Relaxed structures from a DFT study of gaseous RuBr(CO)4; name: bromotetracarbonylruthenium

They can include metastable forms and fragments. An ion may have rearranged or come apart. Learned potentials proposed many of the starting structures.

The neutral form of RuBr(CO)4 (1 Br, 4 C, 4 O and 1 Ru atoms, doublet), relaxed in ωB97X-D3(BJ):
10
pbc="F F F"
Ru -0.195 0.056 -0.281
Br -2.016 -1.31 -1.298
C 0.985 -0.843 -1.573
O 1.636 -1.396 -2.312
C 1.07 1.439 0.054
O 1.83 2.257 0.266
C -1.643 1.026 0.628
O -2.499 1.544 1.151
C 0.271 -1.072 1.236
O 0.562 -1.704 2.129

The cation of RuBr(CO)4 (1 Br, 4 C, 4 O and 1 Ru atoms, charge +1, singlet), relaxed in ωB97X-D3(BJ):
10
pbc="F F F"
Ru -0.242 0.062 -0.344
Br -2.007 -1.142 -1.424
C 0.995 -0.973 -1.542
O 1.654 -1.579 -2.212
C 1.087 1.438 0.072
O 1.84 2.243 0.285
C -1.707 0.957 0.699
O -2.549 1.42 1.269
C 0.315 -0.904 1.154
O 0.613 -1.522 2.044

The anion of RuBr(CO)4 (1 Br, 4 C, 4 O and 1 Ru atoms, charge -1, singlet), relaxed in ωB97X-D3(BJ):
10
pbc="F F F"
Ru -0.109 -0.097 -0.03
Br -2.006 -1.782 -0.575
C 0.732 -0.668 -1.674
O 1.235 -1.006 -2.649
C 1.243 1.104 0.356
O 2.085 1.853 0.594
C -1.459 1.286 -0.076
O -2.258 2.11 -0.104
C 0.18 -1.102 1.596
O 0.358 -1.697 2.562
